Relaxed crystal structures

Bi5O2S5 (C2/m), relaxed in r2SCAN:
{"group": "C2/m", "cell": {"a": 12.919, "b": 3.981, "c": 11.308, "beta": 108.56}, "sites": [["Bi", "2a", 0, 0, 0], ["Bi", "4i", 0.1134, 0, 0.4062], ["Bi", "4i", 0.3567, 0, 0.1875], ["O", "4i", 0.0453, 0, 0.8041], ["S", "2d", 0, 0.5, 0.5], ["S", "4i", 0.2573, 0, 0.6422], ["S", "4i", 0.3387, 0, 0.9476]]}

K2UOS3 (Immm), relaxed in r2SCAN:
{"group": "Immm", "cell": {"a": 4.169, "b": 5.238, "c": 16.511}, "sites": [["K", "4i", 0, 0, 0.3463], ["U", "2a", 0, 0, 0], ["O", "2b", 0, 0.5, 0.5], ["S", "2d", 0.5, 0, 0.5], ["S", "4i", 0, 0, 0.1504]]}

U5O4S5 (I4/mmm), relaxed in r2SCAN:
{"group": "I4/mmm", "cell": {"a": 3.88, "c": 34.608}, "sites": [["U", "2a", 0, 0, 0], ["U", "4e", 0, 0, 0.1925], ["U", "4e", 0, 0, 0.3837], ["O", "8g", 0, 0.5, 0.152], ["S", "2b", 0, 0, 0.5], ["S", "4e", 0, 0, 0.0794], ["S", "4e", 0, 0, 0.2776]]}

U5O4S5 (I4/mmm), relaxed in PBEsol:
{"group": "I4/mmm", "cell": {"a": 3.751, "c": 33.553}, "sites": [["U", "2a", 0, 0, 0], ["U", "4e", 0, 0, 0.1921], ["U", "4e", 0, 0, 0.3877], ["O", "8g", 0, 0.5, 0.1508], ["S", "2b", 0, 0, 0.5], ["S", "4e", 0, 0, 0.0786], ["S", "4e", 0, 0, 0.2769]]}

La4Cu3O4S4 (I-42m), relaxed in r2SCAN:
{"group": "I-42m", "cell": {"a": 5.663, "c": 16.633}, "sites": [["La", "8i", 0.2491, 0.2491, 0.1745], ["Cu", "2a", 0, 0, 0], ["Cu", "4c", 0, 0.5, 0], ["O", "4d", 0, 0.5, 0.25], ["O", "4e", 0, 0, 0.2511], ["S", "8i", 0.2459, 0.2459, 0.9241]]}

CeSnOS2 (P4/nmm), relaxed in r2SCAN:
{"group": "P4/nmm", "origin": 2, "cell": {"a": 3.895, "c": 13.598}, "sites": [["Ce", "2c", 0.25, 0.25, 0.0945], ["Sn", "2c", 0.25, 0.25, 0.623], ["O", "2a", 0.75, 0.25, 0], ["S", "2c", 0.25, 0.25, 0.3894], ["S", "2c", 0.25, 0.25, 0.8101]]}

Li3Ce4O4S4 (I-42m), relaxed in r2SCAN:
{"group": "I-42m", "cell": {"a": 5.503, "c": 17.317}, "sites": [["Li", "2a", 0, 0, 0], ["Li", "4c", 0, 0.5, 0], ["Ce", "8i", 0.2491, 0.2491, 0.1765], ["O", "4d", 0, 0.5, 0.25], ["O", "4e", 0, 0, 0.2513], ["S", "8i", 0.2416, 0.2416, 0.9126]]}

K2UOS3 (Pnma), relaxed in r2SCAN:
{"group": "Pnma", "cell": {"a": 7.449, "b": 8.249, "c": 11.888}, "sites": [["K", "8d", 0.093, 0.9744, 0.3136], ["U", "4c", 0.0068, 0.25, 0], ["O", "4c", 0.1027, 0.25, 0.8555], ["S", "4c", 0.8839, 0.25, 0.1886], ["S", "8d", 0.2123, -0.0063, 0.0534]]}
